Relaxed surfaces of VO2H (R3m)

Miller indices refer to the conventional cell with roughly a = 3.1 Å, c = 13.4 Å. A slab's termination, or an adsorbate's site, needn't be the most stable one. Unless it was free, the lattice is the bulk crystal's, which may come from another functional.

A (0001) slab (12 H, 24 O and 12 V atoms, net moment 0.1 μB), relaxed in r2SCAN+rVV10 with the first 20 atoms held:
48
Lattice="5.1268 0 0 0 6.0445 0 0 0 28.3455" pbc="T T F"
H 4.48 1.542 11.875
H 1.916 2.992 11.875
H 4.48 4.564 11.875
H 1.916 6.014 11.875
O 1.95 0.022 13.372
O 4.514 1.489 13.372
O 1.95 3.044 13.372
O 4.514 4.511 13.372
V 0.275 0.058 14.345
V 2.838 1.453 14.345
V 0.275 3.08 14.345
V 2.838 4.476 14.345
O 1.136 1.581 15.447
O 3.7 2.952 15.447
O 1.136 4.604 15.447
O 3.7 5.974 15.447
H 1.149 1.542 16.47
H 3.713 2.992 16.47
H 1.149 4.564 16.47
H 3.713 6.014 16.47
H 0.141 2.919 7.728
H 2.705 4.636 7.728
O 0.178 2.974 8.686
O 2.741 4.582 8.686
O 0.162 0.013 8.795
O 2.725 1.498 8.795
V 3.64 0.101 9.742
V 1.077 1.41 9.742
V 3.567 3.015 9.782
V 1.003 4.541 9.782
O 1.857 2.993 10.844
O 4.421 4.562 10.844
O 4.508 1.575 10.857
O 1.945 5.981 10.857
O 3.685 2.994 17.942
O 1.122 4.561 17.942
O 3.785 0.012 17.975
O 1.222 1.499 17.975
V 4.678 1.516 18.926
V 2.114 6.04 18.926
V 2.004 3.148 18.962
V 4.568 4.408 18.962
O 2.938 1.58 20.033
O 0.365 2.988 19.954
O 2.929 4.567 19.954
O 0.375 5.975 20.033
H 2.963 1.596 20.992
H 0.4 5.959 20.992

A (0001) slab (12 H, 24 O and 12 V atoms, net moment 0.2 μB), relaxed in r2SCAN+rVV10 with the first 16 atoms held:
48
Lattice="5.1268 0 0 0 6.0445 0 0 0 26.8486" pbc="T T F"
O 1.95 0.022 11.875
O 4.514 1.489 11.875
O 1.95 3.044 11.875
O 4.514 4.511 11.875
V 0.275 0.058 12.848
V 2.838 1.453 12.848
V 0.275 3.08 12.848
V 2.838 4.476 12.848
O 1.136 1.581 13.95
O 3.7 2.952 13.95
O 1.136 4.604 13.95
O 3.7 5.974 13.95
H 1.149 1.542 14.973
H 3.713 2.992 14.973
H 1.149 4.564 14.973
H 3.713 6.014 14.973
O 2.705 1.541 7.352
O 0.142 2.992 7.352
O 2.705 4.563 7.352
O 0.142 6.014 7.352
V 3.618 0.017 8.193
V 1.055 1.494 8.193
V 3.618 3.039 8.193
V 1.055 4.516 8.193
O 1.895 0.005 9.336
O 4.458 1.506 9.336
O 1.895 3.027 9.336
O 4.458 4.528 9.336
H 1.909 0.003 10.353
H 4.473 1.508 10.353
H 1.909 3.025 10.353
H 4.473 4.53 10.353
O 1.183 1.531 16.485
O 3.746 3.003 16.486
O 1.183 4.553 16.486
O 3.747 6.024 16.485
V 2.057 0.075 17.435
V 4.62 1.436 17.435
V 2.057 3.097 17.435
V 4.62 4.459 17.435
O 2.921 1.573 18.617
O 0.359 2.96 18.618
O 2.922 4.596 18.618
O 0.358 5.982 18.617
H 2.949 1.536 19.578
H 0.385 2.998 19.578
H 2.948 4.557 19.578
H 0.386 6.02 19.578

A (01-18) slab (16 H, 32 O and 16 V atoms), relaxed in r2SCAN+rVV10 with the first 26 atoms held:
64
Lattice="6.0445 0 0 0 8.3094 0 0 0 25.2443" pbc="T T F"
V 1.453 6.625 10.434
V 4.476 6.625 10.434
O 2.952 5.298 10.876
O 5.974 5.298 10.876
O 1.489 1.729 11.533
O 4.511 1.729 11.533
H 2.992 4.721 11.722
H 6.014 4.721 11.722
V 0.058 0.452 11.852
V 3.08 0.452 11.852
O 1.581 7.433 12.294
O 4.604 7.433 12.294
O 0.022 3.865 12.95
O 3.044 3.865 12.95
H 1.542 6.857 13.139
H 4.564 6.857 13.139
V 1.453 2.587 13.27
V 4.476 2.587 13.27
O 2.952 1.26 13.712
O 5.974 1.26 13.712
O 1.489 6.001 14.368
O 4.511 6.001 14.368
H 2.992 0.683 14.557
H 6.014 0.683 14.557
V 0.058 4.723 14.687
V 3.08 4.723 14.687
O 3.054 3.457 7.284
O 0.039 3.492 7.353
V 1.529 2.318 7.659
H 4.516 6.318 7.738
O 6.008 1.008 7.847
H 1.475 6.288 7.775
O 2.954 0.958 7.891
V 4.497 2.299 7.853
O 4.553 5.789 8.541
H 6.003 0.381 8.607
O 1.508 5.734 8.561
H 2.931 0.378 8.699
V 0.001 4.412 9.003
V 3.085 4.42 9.006
O 1.553 3.152 9.476
O 4.605 3.162 9.543
O 0.002 7.854 10.136
O 2.905 7.855 10.101
H 1.538 2.57 10.32
H 4.551 2.358 10.685
O 1.563 3.448 15.067
O 4.587 3.37 15.154
O 6.027 8.105 15.722
O 3.064 8.147 15.756
H 4.513 2.835 15.985
V 4.549 6.838 16.152
V 1.514 6.901 16.17
H 1.544 2.564 16.399
O 0.029 5.53 16.625
O 3 5.536 16.6
O 1.544 1.95 17.19
V 3.091 0.692 17.387
V 6.028 0.666 17.398
O 4.42 1.875 17.426
H 0.05 4.991 17.42
H 3.002 4.965 17.376
O 4.473 7.717 17.842
O 1.536 7.887 17.89

A (01-15) slab (24 H, 48 O and 24 V atoms, net moment 0.5 μB), relaxed in r2SCAN+rVV10 with the first 36 atoms held:
96
Lattice="7.8024 0 0 -0.7592 9.5949 0 0 0 25.9725" pbc="T T F"
H 3.009 3.356 11.046
H 6.53 8.153 11.046
H 1.295 0.961 11.084
H 4.817 5.758 11.084
O 0.365 1.574 12.086
V 0.151 3.5 12.106
O 2.16 3.975 12.114
O 3.887 6.371 12.086
V 3.672 8.297 12.106
O 5.682 8.773 12.114
V 6.282 1.108 12.178
O 5.925 3.108 12.219
V 2.001 5.906 12.178
O 1.644 7.905 12.219
O 4.273 0.717 12.308
O -0.008 5.515 12.308
H 5.35 3.541 12.948
H 1.069 8.338 12.948
H 3.637 1.146 12.986
H 7.158 5.943 12.986
O 2.706 1.759 13.988
V 2.492 3.685 14.008
O 4.501 4.161 14.016
O 6.228 6.557 13.988
V 6.014 8.482 14.008
O 0.221 8.958 14.016
V 0.82 1.293 14.08
O 0.464 3.293 14.121
V 4.342 6.091 14.08
O 3.985 8.09 14.121
O 6.614 0.903 14.21
O 2.334 5.7 14.21
H -0.111 3.726 14.85
H 3.41 8.523 14.85
H 5.978 1.331 14.888
H 1.697 6.128 14.888
H 4.06 0.699 7.655
O 1.432 2.691 8.155
O 3.518 1.193 8.277
O 5.251 3.657 8.32
O 3.152 5.196 8.347
O 6.998 6.021 8.343
O 4.893 7.557 8.287
O 0.918 8.478 8.32
O 7.351 0.322 8.385
V 3.333 3.282 8.391
V 5.126 5.588 8.447
V 6.831 7.915 8.425
V 1.428 0.762 8.514
H 0.712 3.182 8.604
H 6.722 0.769 9.021
H 2.514 5.629 8.984
H 4.28 7.969 8.954
O 5.824 1.38 10.185
V 5.616 3.289 10.185
O -0.195 3.761 10.203
O 1.553 6.186 10.175
V 1.365 8.088 10.177
O 3.342 8.584 10.207
V 3.966 0.906 10.297
O 3.577 2.894 10.33
V -0.306 5.651 10.263
O 1.935 0.556 10.392
O 5.449 5.32 10.406
O 7.145 7.685 10.373
O 2.452 9.063 15.845
O 5.023 1.98 15.86
V 4.86 3.937 15.903
O 6.841 4.348 15.948
O 0.81 6.633 15.924
V 0.501 8.608 15.907
V 6.694 6.321 15.957
O 6.412 8.249 16.004
O 1.087 1.063 16.107
V 3.086 1.46 16.052
O 2.834 3.498 16.052
O 4.666 5.934 16.116
H 2.229 3.876 16.744
H 0.469 1.458 16.781
H 4.043 6.332 16.802
H 5.535 8.808 17.147
V 5.455 1.581 17.692
V 2.983 8.808 17.658
V 7.331 3.935 17.774
V 1.302 6.362 17.818
O 4.898 9.232 17.795
O 3.536 1.128 17.912
O 7.257 2.138 17.889
O 5.202 3.696 17.935
O 3.048 6.925 17.902
O 0.879 8.406 17.942
O 1.253 4.501 17.975
O 6.992 6.047 18.006
H 4.525 4.025 18.535
H 0.408 8.988 18.545
H 6.368 6.489 18.588
